Relaxed crystal structures

BaWSe4 (Pnma), relaxed in r2SCAN+rVV10:
{"group": "Pnma", "cell": {"a": 10.921, "b": 6.958, "c": 9.844}, "sites": [["Ba", "4c", 0.2017, 0.25, 0.2361], ["W", "4c", 0.0542, 0.25, 0.6903], ["Se", "4c", 0.8831, 0.25, 0.5543], ["Se", "4c", 0.2397, 0.25, 0.5753], ["Se", "8d", 0.0519, 0.9886, 0.8368]]}

W3Se6S4 (C2), relaxed in r2SCAN+rVV10:
{"group": "C2", "cell": {"a": 9.661, "b": 16.643, "c": 11.39, "beta": 98.74}, "sites": [["W", "2a", 0, 0, 0], ["W", "2a", 0, 0.3334, 0], ["W", "2a", 0, 0.6668, 0], ["W", "4c", 0.3345, -0.0013, -0.0006], ["W", "4c", 0.1654, 0.1657, 0.0007], ["W", "4c", 0.3348, 0.332, 0.0005], ["S", "4c", 0.0239, 0.1105, 0.1375], ["S", "4c", 0.6913, 0.1104, 0.1339], ["S", "4c", 0.1908, 0.2773, 0.1357], ["S", "4c", 0.5251, 0.2771, 0.1381], ["S", "4c", 0.0238, 0.4438, 0.1374], ["S", "4c", 0.6911, 0.4438, 0.1336], ["Se", "4c", 0.361, 0.1103, 0.1538], ["Se", "4c", 0.8605, 0.2773, 0.1532], ["Se", "4c", 0.3613, 0.4436, 0.1539], ["Se", "2b", 0, 0.2343, 0.5], ["Se", "2b", 0, 0.4878, 0.5], ["Se", "2b", 0, 0.7416, 0.5], ["Se", "2b", 0, 0.9872, 0.5], ["Se", "4c", 0.8398, 0.148, 0.5755], ["Se", "4c", 0.8443, 0.4006, 0.5798], ["Se", "4c", 0.8478, 0.6536, 0.5816], ["Se", "4c", 0.8433, 0.8992, 0.5769]]}

W7Se10S12 (P1), relaxed in r2SCAN+rVV10:
{"group": "P1", "cell": {"a": 8.45, "b": 8.44, "c": 11.125, "alpha": 81.35, "beta": 89.56, "gamma": 120.03}, "sites": [["W", "1a", 0, 0, 0], ["W", "1a", 0.1469, 0.4327, -0.0024], ["W", "1a", 0.2873, 0.8585, -0.0014], ["W", "1a", 0.432, 0.2866, 0.0003], ["W", "1a", 0.5728, 0.7152, -0.0014], ["W", "1a", 0.714, 0.1415, -0.0025], ["W", "1a", 0.8588, 0.5756, -0.0046], ["S", "1a", 0.3144, 0.6304, 0.1404], ["S", "1a", 0.4581, 0.0564, 0.1416], ["S", "1a", 0.6033, 0.4879, 0.1398], ["S", "1a", 0.7412, 0.9141, 0.1408], ["S", "1a", 0.8858, 0.3469, 0.1356], ["S", "1a", 0.0272, 0.7705, 0.1401], ["S", "1a", 0.214, 0.2763, 0.8598], ["S", "1a", 0.3582, 0.7086, 0.8558], ["S", "1a", 0.4964, 0.1346, 0.8572], ["S", "1a", 0.6388, 0.563, 0.8555], ["S", "1a", 0.7845, 0.9904, 0.8561], ["S", "1a", 0.0713, 0.8537, 0.8565], ["Se", "1a", 0.169, 0.1975, 0.1577], ["Se", "1a", 0.929, 0.4236, 0.8391], ["Se", "1a", 0.7428, 0.7969, 0.5115], ["Se", "1a", 0.6325, 0.153, 0.5722], ["Se", "1a", 0.1349, 0.7822, 0.5876], ["Se", "1a", 0.2291, 0.4285, 0.5151], ["Se", "1a", 0.7706, 0.0808, 0.4241], ["Se", "1a", 0.3482, 0.0936, 0.5079], ["Se", "1a", 0.104, 0.6087, 0.4348], ["Se", "1a", 0.5226, 0.57, 0.4126]]}

W9Se13S17 (P1), relaxed in r2SCAN+rVV10:
{"group": "P1", "cell": {"a": 9.574, "b": 9.531, "c": 11.62, "alpha": 74.88, "beta": 98.02, "gamma": 120.15}, "sites": [["W", "1a", 0, 0, 0], ["W", "1a", 0.3337, 0.0019, -0.0003], ["W", "1a", 0.6668, 0.0002, 0.0001], ["W", "1a", -0.0017, 0.3302, 0.0028], ["W", "1a", 0.3339, 0.334, 0.0018], ["W", "1a", 0.6665, 0.333, 0.0017], ["W", "1a", -0.0003, 0.6678, 0.0021], ["W", "1a", 0.3349, 0.6673, 0.0014], ["W", "1a", 0.6665, 0.6675, -0.0003], ["S", "1a", 0.1127, 0.1768, 0.1404], ["S", "1a", 0.4464, 0.1793, 0.1408], ["S", "1a", 0.7775, 0.1764, 0.1406], ["S", "1a", 0.4488, 0.5143, 0.1399], ["S", "1a", 0.7784, 0.5137, 0.1398], ["S", "1a", 0.1145, 0.8484, 0.1386], ["S", "1a", 0.4468, 0.8483, 0.1381], ["S", "1a", 0.7799, 0.8458, 0.1394], ["S", "1a", 0.1101, 0.2666, 0.8628], ["S", "1a", 0.4434, 0.2681, 0.8623], ["S", "1a", 0.776, 0.2662, 0.862], ["S", "1a", 0.1079, 0.5963, 0.8665], ["S", "1a", 0.4418, 0.599, 0.8611], ["S", "1a", 0.7771, 0.5985, 0.8628], ["S", "1a", 0.1097, 0.9329, 0.8606], ["S", "1a", 0.4424, 0.9326, 0.861], ["S", "1a", 0.7759, 0.9327, 0.8606], ["Se", "1a", 0.1137, 0.5077, 0.1565], ["Se", "1a", 0.205, 0.4155, 0.5096], ["Se", "1a", 0.6972, 0.4185, 0.4974], ["Se", "1a", 0.4587, 0.9218, 0.4799], ["Se", "1a", 0.9403, 0.9078, 0.5227], ["Se", "1a", 0.9437, 0.2267, 0.5865], ["Se", "1a", 0.4407, 0.2, 0.5739], ["Se", "1a", 0.2084, 0.73, 0.5743], ["Se", "1a", 0.6762, 0.7001, 0.5887], ["Se", "1a", 0.2675, 0.2491, 0.4279], ["Se", "1a", 0.7947, 0.2798, 0.4187], ["Se", "1a", 0.5355, 0.7535, 0.4158], ["Se", "1a", 0.027, 0.7722, 0.4301]]}

W3Se5S5 (P1), relaxed in r2SCAN+rVV10:
{"group": "P1", "cell": {"a": 9.61, "b": 9.567, "c": 11.541, "alpha": 76.16, "beta": 97.45, "gamma": 120.14}, "sites": [["W", "1a", 0, 0, 0], ["W", "1a", 0.3363, -0.0006, 0.0012], ["W", "1a", 0.6681, -0.0017, 0.002], ["W", "1a", 0.9996, 0.329, 0.0043], ["W", "1a", 0.3341, 0.3333, 0.0045], ["W", "1a", 0.6701, 0.3321, 0.0051], ["W", "1a", 0.9999, 0.665, 0.0019], ["W", "1a", 0.3363, 0.6659, 0.0027], ["W", "1a", 0.6676, 0.6657, 0.0016], ["S", "1a", 0.1124, 0.1791, 0.1415], ["S", "1a", 0.7805, 0.1785, 0.1424], ["S", "1a", 0.4501, 0.5181, 0.1417], ["S", "1a", 0.782, 0.5183, 0.1416], ["S", "1a", 0.1145, 0.8514, 0.1358], ["S", "1a", 0.4484, 0.8496, 0.1397], ["S", "1a", 0.7818, 0.8485, 0.1406], ["S", "1a", 0.1115, 0.2628, 0.8642], ["S", "1a", 0.4462, 0.2629, 0.8677], ["S", "1a", 0.7768, 0.2602, 0.8642], ["S", "1a", 0.1092, 0.5896, 0.8678], ["S", "1a", 0.4428, 0.5928, 0.8632], ["S", "1a", 0.776, 0.591, 0.8644], ["S", "1a", 0.445, 0.9269, 0.8626], ["S", "1a", 0.775, 0.9263, 0.8622], ["Se", "1a", 0.1151, 0.5118, 0.1574], ["Se", "1a", 0.4477, 0.1772, 0.1582], ["Se", "1a", 0.1112, 0.9323, 0.8461], ["Se", "1a", 0.1956, 0.3876, 0.5072], ["Se", "1a", 0.6866, 0.3892, 0.5043], ["Se", "1a", 0.4464, 0.8934, 0.4841], ["Se", "1a", 0.9306, 0.8802, 0.5191], ["Se", "1a", 0.9368, 0.2013, 0.5863], ["Se", "1a", 0.4299, 0.1749, 0.579], ["Se", "1a", 0.1958, 0.7012, 0.5756], ["Se", "1a", 0.6682, 0.6799, 0.588], ["Se", "1a", 0.2617, 0.2204, 0.4283], ["Se", "1a", 0.782, 0.2496, 0.4229], ["Se", "1a", 0.5258, 0.7291, 0.4162], ["Se", "1a", 0.0145, 0.7362, 0.4306]]}

W3Se5S5 (P1), relaxed in r2SCAN+rVV10:
{"group": "P1", "cell": {"a": 9.625, "b": 9.579, "c": 21.592, "alpha": 83.99, "beta": 91.42, "gamma": 120.16}, "sites": [["W", "1a", 0, 0, 0.147], ["W", "1a", 0.3306, -0.0019, 0.1466], ["W", "1a", 0.6637, 0, 0.1472], ["W", "1a", -0.0031, 0.3305, 0.1472], ["W", "1a", 0.3305, 0.334, 0.1473], ["W", "1a", 0.6666, 0.3335, 0.1473], ["W", "1a", -0.0029, 0.6667, 0.1467], ["W", "1a", 0.3331, 0.6668, 0.1468], ["W", "1a", 0.6637, 0.6643, 0.1469], ["W", "1a", 0.1337, 0.3028, 0.8579], ["W", "1a", 0.4647, 0.3011, 0.8575], ["W", "1a", 0.801, 0.3012, 0.8573], ["W", "1a", 0.1317, 0.6347, 0.8571], ["W", "1a", 0.4674, 0.6343, 0.8572], ["W", "1a", 0.8009, 0.6372, 0.857], ["W", "1a", 0.1342, 0.9674, 0.8571], ["W", "1a", 0.4679, 0.9707, 0.8573], ["W", "1a", 0.7978, 0.9676, 0.8571], ["S", "1a", 0.1154, 0.242, 0.0745], ["S", "1a", 0.449, 0.2426, 0.0759], ["S", "1a", 0.7818, 0.2418, 0.0745], ["S", "1a", 0.115, 0.5743, 0.0757], ["S", "1a", 0.4486, 0.5753, 0.0742], ["S", "1a", 0.7817, 0.5749, 0.0742], ["S", "1a", 0.1153, 0.9088, 0.074], ["S", "1a", 0.4489, 0.9089, 0.0741], ["S", "1a", 0.782, 0.9085, 0.0758], ["S", "1a", 0.0154, 0.0583, 0.9286], ["S", "1a", 0.3492, 0.059, 0.93], ["S", "1a", 0.6829, 0.0593, 0.93], ["S", "1a", 0.016, 0.393, 0.9302], ["S", "1a", 0.3494, 0.3926, 0.9303], ["S", "1a", 0.683, 0.3934, 0.9284], ["S", "1a", 0.0159, 0.7258, 0.9298], ["S", "1a", 0.3495, 0.7264, 0.9284], ["S", "1a", 0.6826, 0.7258, 0.9298], ["S", "1a", 0.1029, 0.2012, 0.2194], ["S", "1a", 0.7697, 0.201, 0.2194], ["S", "1a", 0.4371, 0.536, 0.2192], ["S", "1a", 0.7701, 0.5358, 0.219], ["S", "1a", 0.104, 0.8681, 0.2184], ["S", "1a", 0.4355, 0.8685, 0.2186], ["S", "1a", 0.3621, 0.1001, 0.7853], ["S", "1a", 0.6949, 0.1004, 0.7852], ["S", "1a", 0.0289, 0.4323, 0.7857], ["S", "1a", 0.3597, 0.4316, 0.7859], ["S", "1a", 0.0281, 0.7661, 0.7848], ["S", "1a", 0.6944, 0.766, 0.7848], ["Se", "1a", 0.1027, 0.5329, 0.2272], ["Se", "1a", 0.4357, 0.1996, 0.2275], ["Se", "1a", 0.7693, 0.8656, 0.2274], ["Se", "1a", 0.0287, 0.1018, 0.777], ["Se", "1a", 0.3626, 0.769, 0.7768], ["Se", "1a", 0.6951, 0.435, 0.7769], ["Se", "1a", 0.6606, 0.4923, 0.4051], ["Se", "1a", 0.1563, 0.48, 0.4106], ["Se", "1a", 0.9056, 0.9867, 0.4129], ["Se", "1a", 0.4115, 0.9834, 0.4037], ["Se", "1a", 0.2397, 0.3113, 0.3706], ["Se", "1a", 0.7499, 0.3305, 0.3643], ["Se", "1a", 0.4979, 0.8142, 0.3674], ["Se", "1a", 0.9955, 0.8278, 0.37], ["Se", "1a", 0.4034, 0.2971, 0.4506], ["Se", "1a", 0.8905, 0.2945, 0.4499], ["Se", "1a", 0.6429, 0.7921, 0.454], ["Se", "1a", 0.153, 0.7985, 0.45], ["Se", "1a", 0.7561, 0.6906, 0.5937], ["Se", "1a", 0.2402, 0.675, 0.5993], ["Se", "1a", -0.0015, 0.183, 0.5921], ["Se", "1a", 0.4971, 0.1837, 0.6012], ["Se", "1a", 0.3323, 0.5164, 0.5562], ["Se", "1a", 0.8294, 0.5169, 0.5504], ["Se", "1a", 0.5751, 1.0175, 0.555], ["Se", "1a", 0.0871, 1.0176, 0.5523], ["Se", "1a", 0.4969, 0.5091, 0.638], ["Se", "1a", 0.9737, 0.4857, 0.6353], ["Se", "1a", 0.7367, 0.9925, 0.6337], ["Se", "1a", 0.2325, 0.9974, 0.6393]]}

W3Se5S5 (P21), relaxed in r2SCAN+rVV10:
{"group": "P2_1", "cell": {"a": 9.619, "b": 5.499, "c": 33.553, "beta": 92.72}, "sites": [["W", "2a", 0.0525, 0, 0.3141], ["W", "2a", 0.0833, 0.6649, 0.5], ["W", "2a", 0.1143, 0.9951, 0.686], ["W", "2a", 0.2194, 0.4963, 0.3145], ["W", "2a", 0.25, 0.1649, 0.5], ["W", "2a", 0.2807, 0.4997, 0.6861], ["W", "2a", 0.386, 0.9992, 0.3147], ["W", "2a", 0.4167, 0.6649, 0.5], ["W", "2a", 0.4475, 0.9957, 0.6857], ["Se", "2a", 0.0127, 0.8725, 0.9489], ["Se", "2a", 0.0446, 0.6632, 0.2628], ["Se", "2a", 0.0645, 0.3422, 0.8583], ["Se", "2a", 0.108, 0.0691, 0.1761], ["Se", "2a", 0.1521, 0.6728, 0.0723], ["Se", "2a", 0.1834, 0.1455, 0.9749], ["Se", "2a", 0.2167, 0.6658, 0.8773], ["Se", "2a", 0.2757, 0.163, 0.1296], ["Se", "2a", 0.2897, 0.1633, 0.7375], ["Se", "2a", 0.3225, 0.6426, 0.0248], ["Se", "2a", 0.3501, 0.1632, 0.9257], ["Se", "2a", 0.3745, 0.6381, 0.8261], ["Se", "2a", 0.3771, 0.6641, 0.263], ["Se", "2a", 0.4504, 0.876, 0.1492], ["Se", "2a", 0.4843, 0.3639, 0.0543], ["S", "2a", 0.0593, 0.6645, 0.36], ["S", "2a", 0.0756, 0.9988, 0.4536], ["S", "2a", 0.091, 0.9989, 0.5464], ["S", "2a", 0.1066, 0.6635, 0.6393], ["S", "2a", 0.1216, 0.6636, 0.7324], ["S", "2a", 0.213, 0.1652, 0.2687], ["S", "2a", 0.2265, 0.1634, 0.3612], ["S", "2a", 0.2423, 0.4989, 0.4536], ["S", "2a", 0.2577, 0.4987, 0.5464], ["S", "2a", 0.2728, 0.1643, 0.6401], ["S", "2a", 0.3939, 0.6635, 0.3604], ["S", "2a", 0.409, 0.9988, 0.4536], ["S", "2a", 0.4243, 0.9989, 0.5464], ["S", "2a", 0.4388, 0.6633, 0.639], ["S", "2a", 0.4563, 0.6636, 0.7317]]}
